Relaxed surfaces of NdSr7Ta4Al4O24 (P-43m)

Miller indices refer to the conventional cell with roughly a = 7.8 Å. A slab's termination, or an adsorbate's site, needn't be the most stable one. Unless it was free, the lattice is the bulk crystal's, which may come from another functional.

A (100) slab (8 Al, 2 Nd, 48 O, 14 Sr and 8 Ta atoms), relaxed in r2SCAN with the first 40 atoms held:
80
Lattice="7.7848 0 0 0 7.7848 0 0 0 29.1932" pbc="T T F"
O 5.876 0.041 11.621
O 3.936 1.937 11.65
O 7.744 1.909 11.621
O 5.848 3.849 11.65
O 1.937 3.936 11.65
O 3.849 5.848 11.65
O 0.041 5.876 11.621
O 1.909 7.744 11.621
Al 5.842 1.943 11.655
Ta 1.952 1.952 11.665
Al 1.943 5.842 11.655
Ta 5.833 5.833 11.665
Sr 0 0 13.605
Sr 3.892 0 13.605
O 1.937 1.937 13.648
O 5.848 1.937 13.561
Sr 0 3.892 13.605
Sr 3.892 3.892 13.605
O 1.937 5.848 13.561
O 5.848 5.848 13.648
Ta 5.833 1.952 15.545
Ta 1.952 5.833 15.545
O 1.909 0.041 15.588
O 0.041 1.909 15.588
Al 1.943 1.943 15.554
O 3.849 1.937 15.56
O 1.937 3.849 15.56
O 5.848 3.936 15.56
O 3.936 5.848 15.56
Al 5.842 5.842 15.554
O 7.744 5.876 15.588
O 5.876 7.744 15.588
Nd 0 0 17.497
Sr 3.892 0 17.497
O 1.909 1.909 17.456
O 5.876 1.909 17.538
Sr 0 3.892 17.497
Sr 3.892 3.892 17.497
O 1.909 5.876 17.538
O 5.876 5.876 17.456
O 3.845 1.936 7.71
O 1.936 3.845 7.71
O 5.849 3.94 7.71
O 3.94 5.849 7.71
Ta 5.778 2.006 7.795
Ta 2.006 5.778 7.795
O 1.911 0.043 7.864
O 0.043 1.911 7.864
Al 1.942 1.942 7.884
Al 5.843 5.843 7.884
O 7.741 5.874 7.864
O 5.874 7.741 7.864
Nd 0 0 9.434
Sr 3.892 0 9.628
Sr 0 3.892 9.628
O 5.852 1.933 9.709
O 1.975 1.975 9.695
Sr 3.892 3.892 9.667
O 5.81 5.81 9.695
O 1.933 5.852 9.709
O 5.881 0.029 19.39
O 3.923 1.935 19.417
O 7.756 1.904 19.39
O 1.935 3.923 19.417
O 5.849 3.862 19.417
O 3.862 5.849 19.417
O 0.029 5.881 19.39
O 1.904 7.756 19.39
Al 5.844 1.941 19.528
Ta 1.954 1.954 19.475
Al 1.941 5.844 19.528
Ta 5.831 5.831 19.475
Sr 0 0 21.364
Sr 3.892 0 21.368
O 1.937 1.937 21.414
O 5.843 1.942 21.364
Sr 0 3.892 21.368
Sr 3.892 3.892 21.369
O 1.942 5.843 21.364
O 5.848 5.848 21.414

A (100) slab (8 Al, 2 Nd, 48 O, 14 Sr and 8 Ta atoms), relaxed in r2SCAN with the first 40 atoms held:
80
Lattice="7.7848 0 0 0 7.7848 0 0 0 29.2212" pbc="T T F"
O 5.848 1.937 11.649
O 1.937 5.848 11.649
Sr 0 0 11.693
Sr 3.892 0 11.693
O 1.937 1.937 11.737
Sr 0 3.892 11.693
Sr 3.892 3.892 11.693
O 5.848 5.848 11.737
Al 1.943 1.943 13.642
O 3.849 1.937 13.648
Ta 5.833 1.952 13.633
O 1.937 3.849 13.648
O 5.848 3.936 13.648
Ta 1.952 5.833 13.633
O 3.936 5.848 13.648
Al 5.842 5.842 13.642
O 1.909 0.041 13.676
O 0.041 1.909 13.676
O 7.744 5.876 13.676
O 5.876 7.744 13.676
O 1.909 1.909 15.545
O 5.876 5.876 15.545
Nd 0 0 15.586
Sr 3.892 0 15.586
O 5.876 1.909 15.626
Sr 0 3.892 15.586
Sr 3.892 3.892 15.586
O 1.909 5.876 15.626
O 5.876 0.041 17.495
O 3.936 1.937 17.523
Al 5.842 1.943 17.529
O 7.744 1.909 17.495
Ta 1.952 1.952 17.538
O 5.848 3.849 17.523
O 1.937 3.936 17.523
Al 1.943 5.842 17.529
O 3.849 5.848 17.523
Ta 5.833 5.833 17.538
O 0.041 5.876 17.495
O 1.909 7.744 17.495
Sr 3.892 0 7.787
O 1.841 1.841 7.775
O 5.975 1.81 7.815
Sr 0 3.892 7.787
Sr 3.892 3.892 7.844
O 5.944 5.944 7.775
O 1.81 5.975 7.815
Nd 0 0 8.009
O 3.937 1.948 9.691
Al 5.853 1.932 9.667
Ta 1.958 1.958 9.733
O 5.837 3.848 9.691
O 1.948 3.937 9.691
O 3.848 5.837 9.691
Ta 5.827 5.827 9.733
Al 1.932 5.853 9.667
O 5.872 0.026 9.775
O 7.758 1.913 9.775
O 0.026 5.872 9.775
O 1.913 7.758 9.775
O 1.937 1.937 19.503
O 5.847 1.937 19.468
O 1.937 5.847 19.468
O 5.848 5.848 19.503
Sr 0 0 19.597
Sr 3.892 0 19.606
Sr 0 3.892 19.606
Sr 3.892 3.892 19.604
Al 1.947 1.947 21.322
Al 5.838 5.838 21.322
O 1.948 0.03 21.442
O 0.03 1.948 21.442
O 3.863 1.947 21.429
Ta 5.842 1.943 21.358
O 1.947 3.863 21.429
O 5.838 3.922 21.429
Ta 1.943 5.842 21.358
O 3.922 5.838 21.429
O 7.755 5.837 21.442
O 5.837 7.755 21.442

A (110) slab (8 Al, 2 Nd, 48 O, 14 Sr and 8 Ta atoms), relaxed in r2SCAN with the first 32 atoms held:
80
Lattice="7.7848 0 0 0 11.0094 0 0 0 26.6216" pbc="T T F"
Ta 1.952 0 11.917
O 3.936 0 11.938
Al 5.842 0 11.93
Sr 0 2.752 11.926
Sr 3.892 2.752 11.926
Ta 1.952 5.505 11.934
O 3.936 5.505 11.913
Al 5.842 5.505 11.921
O 7.744 5.505 11.873
Sr 0 8.257 11.926
Sr 3.892 8.257 11.926
O 7.744 0 11.978
O 5.876 1.321 13.299
O 1.937 4.091 13.327
O 5.848 4.153 13.265
O 1.937 6.918 13.327
O 5.848 6.856 13.265
O 5.876 9.688 13.299
O 1.909 1.379 13.357
O 1.909 9.631 13.357
Nd 0 0 14.678
Sr 3.892 0 14.678
O 0.041 2.7 14.678
Al 1.943 2.748 14.678
O 3.849 2.74 14.678
Ta 5.833 2.761 14.678
Sr 0 5.505 14.678
Sr 3.892 5.505 14.678
Ta 5.833 8.248 14.678
O 0.041 8.309 14.678
Al 1.943 8.261 14.678
O 3.849 8.27 14.678
O 5.834 1.302 7.871
O 5.92 4.234 7.936
O 5.92 6.775 7.936
O 5.834 9.708 7.871
Ta 5.797 2.722 8.986
Sr 4.007 5.505 8.992
Ta 5.797 8.287 8.986
Sr 4.088 0 9.079
Sr 7.559 0 9.066
O 0.144 2.769 9.135
O 3.725 2.765 9.09
O 0.144 8.24 9.135
O 3.725 8.244 9.09
Nd 7.424 5.505 9.166
Al 1.926 2.786 9.41
Al 1.926 8.223 9.41
O 1.951 1.36 10.49
O 1.948 4.14 10.528
O 1.948 6.869 10.528
O 1.951 9.65 10.49
O 5.832 1.376 10.606
O 5.884 4.16 10.588
O 5.884 6.85 10.588
O 5.832 9.634 10.606
O 1.878 1.346 15.945
O 1.878 9.663 15.945
O 1.937 4.114 16.012
O 1.937 6.896 16.012
O 5.868 1.359 16.051
O 5.852 4.102 16.105
O 5.852 6.908 16.105
O 5.868 9.651 16.051
Al 5.833 0 17.197
Al 5.835 5.505 17.167
O 4.035 0 17.428
O 7.641 0 17.389
Sr 0.222 2.737 17.534
Sr 0.222 8.272 17.534
Ta 1.967 0 17.603
Sr 3.656 2.775 17.551
Ta 1.911 5.505 17.65
O 4.1 5.505 17.561
O 7.574 5.505 17.576
Sr 3.656 8.234 17.551
O 1.936 1.455 18.69
O 1.948 4.059 18.74
O 1.948 6.95 18.74
O 1.936 9.554 18.69

A (111) slab (12 Al, 3 Nd, 72 O, 21 Sr and 12 Ta atoms), relaxed in r2SCAN with the first 44 atoms held:
120
Lattice="11.0094 0 0 5.5047 9.5344 0 0 0 29.0037" pbc="T T F"
Al 0 0 12.262
Al 5.505 0.005 12.255
Al 2.757 4.765 12.255
Al 8.253 4.765 12.255
O 5.505 1.586 13.314
O 4.126 3.974 13.314
O 6.884 3.974 13.314
O 11.009 1.526 13.399
Sr 2.752 1.589 13.38
Sr 8.257 1.589 13.38
O 9.596 3.98 13.355
O 12.423 3.98 13.355
O 8.244 6.321 13.355
O 13.774 6.321 13.355
Sr 5.505 6.356 13.38
Sr 11.009 6.356 13.38
O 6.826 8.772 13.399
O 9.658 8.769 13.355
O 12.361 8.769 13.355
O 15.193 8.772 13.399
Ta 5.505 3.178 14.514
Ta 11.009 3.188 14.5
Ta 8.266 7.94 14.5
Ta 13.753 7.94 14.5
Nd 0 0 15.627
Sr 5.505 0 15.627
O 4.091 2.362 15.642
O 6.918 2.362 15.642
Sr 2.752 4.767 15.627
O 5.505 4.81 15.642
Sr 8.257 4.767 15.627
O 2.7 0.033 15.651
O 8.309 0.033 15.651
O 1.379 2.322 15.651
O 9.631 2.322 15.651
O 11.009 4.796 15.663
O 9.658 7.137 15.663
O 12.361 7.137 15.663
O 4.184 7.179 15.651
O 6.826 7.179 15.651
Al 2.748 1.587 16.749
Al 8.261 1.587 16.749
Al 5.505 6.361 16.749
Al 11.009 6.356 16.756
Al 5.421 3.148 8.041
Al 10.897 3.107 8.365
O 9.288 2.701 8.611
O 12.097 1.994 8.72
Sr 11.036 9.275 8.718
O 3.864 2.735 8.79
O 11.257 4.675 8.816
O 8.439 0.069 8.881
O 4.116 7.032 8.949
O 9.641 6.975 8.884
Sr 5.426 9.265 8.854
O 3.087 0.026 8.957
O 6.497 2.134 9.032
O 5.686 4.636 8.987
Sr 8.22 5.023 8.961
Sr 13.774 5.029 8.979
O 6.866 7.216 8.994
O 12.376 7.213 9
Ta 2.757 1.54 9.927
Ta 8.187 1.537 9.951
Ta 5.522 6.392 9.98
Ta 11.016 6.408 9.988
Sr 8.267 7.942 10.972
Sr 13.759 7.942 10.994
O 4.262 1.024 11.139
O 9.726 0.953 11.112
O 2.642 3.209 11.144
O 8.082 3.226 11.122
O 1.413 0.719 11.153
O 6.939 0.697 11.202
Nd 5.505 3.246 11.188
O 4.165 5.382 11.18
O 9.637 5.424 11.161
O 6.903 5.555 11.233
O 12.429 5.569 11.215
O 5.405 7.979 11.204
O 10.895 7.996 11.169
Sr 11.052 3.218 11.315
O 9.702 0.831 17.739
O 6.928 0.62 17.802
O 1.411 0.678 17.827
O 2.635 3.147 17.819
O 4.176 5.55 17.789
O 9.714 5.528 17.808
O 6.893 5.67 17.839
O 5.417 7.939 17.804
Sr 13.76 7.933 17.791
Sr 8.249 7.953 17.799
O 4.156 0.885 17.879
O 8.192 3.114 17.873
O 12.37 5.681 17.866
O 10.877 7.852 17.94
Sr 5.547 3.128 18.028
Sr 11.019 3.139 17.976
Ta 2.826 4.722 19.023
Ta 8.246 4.733 19.022
Ta 5.504 0.05 19.095
Ta 10.946 0.021 19.064
Nd 11.018 6.087 19.828
O 4.119 3.831 20.006
O 9.675 4.025 20.031
O 5.959 1.498 20.111
O 11.17 1.564 20.055
O 12.364 4.21 20.093
Sr 5.501 6.116 20.084
O 14.01 6.44 20.108
O 8.573 6.506 20.062
O 14.789 9.034 20.069
Sr 2.648 1.814 20.179
O 6.917 4.157 20.167
O 6.653 8.434 20.211
O 9.347 9.121 20.198
O 12.073 8.283 20.26
Sr 8.373 1.911 20.379
Al 8.211 8.002 20.873
Al 13.675 7.96 20.899

A (210) slab (12 Al, 3 Nd, 72 O, 21 Sr and 12 Ta atoms), relaxed in r2SCAN with the first 60 atoms held:
120
Lattice="7.7848 0 0 0 17.4073 0 0 0 28.5958" pbc="T T F"
O 7.744 13.072 12.047
O 5.848 0.012 12.14
Ta 5.833 4.344 12.094
O 0.041 4.401 12.114
Al 1.943 4.356 12.098
O 3.849 4.364 12.101
O 5.876 8.652 12.077
Ta 1.952 13.053 12.105
O 3.936 13.06 12.085
Al 5.842 13.057 12.093
O 1.937 17.38 12.062
O 1.909 8.689 12.15
O 5.848 11.35 12.94
O 5.848 2.576 12.995
O 1.937 2.654 12.956
Nd 0 6.963 12.967
Sr 3.892 6.963 12.967
O 1.937 11.272 12.979
Sr 0 15.667 12.967
Sr 3.892 15.667 12.967
Ta 1.952 0.873 13.83
O 3.936 0.866 13.85
Al 5.842 0.869 13.842
O 1.909 5.237 13.785
O 0.041 9.524 13.821
Al 1.943 9.57 13.836
O 3.849 9.562 13.834
Ta 5.833 9.582 13.84
O 5.848 13.914 13.795
O 7.744 0.854 13.887
O 5.876 5.274 13.858
O 1.937 13.953 13.873
Sr 0 3.481 14.708
Sr 3.892 3.481 14.708
O 5.876 7.78 14.693
O 1.909 7.853 14.657
Sr 0 12.185 14.708
Sr 3.892 12.185 14.708
O 5.876 16.59 14.723
O 1.909 16.517 14.759
O 7.744 6.109 15.529
O 1.937 10.417 15.543
O 1.909 1.726 15.632
O 5.876 1.689 15.559
Ta 1.952 6.09 15.587
O 3.936 6.097 15.566
Al 5.842 6.094 15.574
O 5.848 10.456 15.622
O 0.041 14.846 15.595
Al 1.943 14.8 15.58
O 3.849 14.808 15.582
Ta 5.833 14.788 15.576
Nd 0 0 16.449
Sr 3.892 0 16.449
O 5.848 4.387 16.421
Sr 0 8.704 16.449
Sr 3.892 8.704 16.449
O 1.937 13.099 16.437
O 1.937 4.309 16.46
O 5.848 13.02 16.476
O 5.931 12.896 7.869
O 3.78 11.293 8.541
O 0.137 11.32 8.61
Ta 5.8 11.248 8.682
O 5.909 15.466 8.691
Al 1.939 11.101 8.883
Sr 3.965 14.048 9.252
Nd 7.486 14.014 9.416
O 5.836 0.885 9.536
O 5.856 9.406 9.451
O 1.962 9.464 9.497
Ta 5.804 16.613 10.195
O 1.983 12.126 10.331
O 3.914 7.796 10.423
O 5.844 12.009 10.395
O 0.06 16.423 10.409
O 3.805 16.46 10.387
O 5.852 3.409 10.501
O 0.003 7.804 10.463
Ta 1.97 7.792 10.483
Al 5.85 7.823 10.48
Al 1.923 16.431 10.493
Sr 4.103 1.795 11.094
Sr 7.563 1.775 11.089
O 1.921 6.022 11.233
Sr 3.907 10.399 11.207
Sr 7.767 10.379 11.171
O 5.883 14.622 11.159
O 1.937 14.758 11.177
O 5.905 6.24 11.386
Al 5.839 11.409 17.112
O 0.009 2.617 17.276
O 3.861 2.641 17.279
Al 1.932 2.654 17.339
Ta 5.824 2.683 17.34
O 5.844 6.944 17.283
O 1.878 15.746 17.278
O 5.869 15.726 17.317
O 1.93 6.79 17.36
Ta 1.938 11.181 17.527
O 4.106 11.216 17.462
O 7.571 11.205 17.478
O 1.87 0.93 18.032
O 1.962 9.439 18.036
Sr 3.897 5.276 18.072
Sr 7.768 5.276 18.066
O 5.844 0.916 18.258
Sr 0.249 13.939 18.339
Sr 3.614 13.931 18.348
Al 5.822 16.622 18.886
O 1.94 3.492 19.041
O 1.948 12.251 19.01
O 3.971 16.664 19.023
O 7.68 16.686 18.981
O 5.833 3.574 19.073
Ta 1.943 16.614 19.261
Sr 0.159 1.87 19.763
Sr 3.709 1.871 19.757
O 1.916 14.899 19.887
O 1.936 0.469 20.661
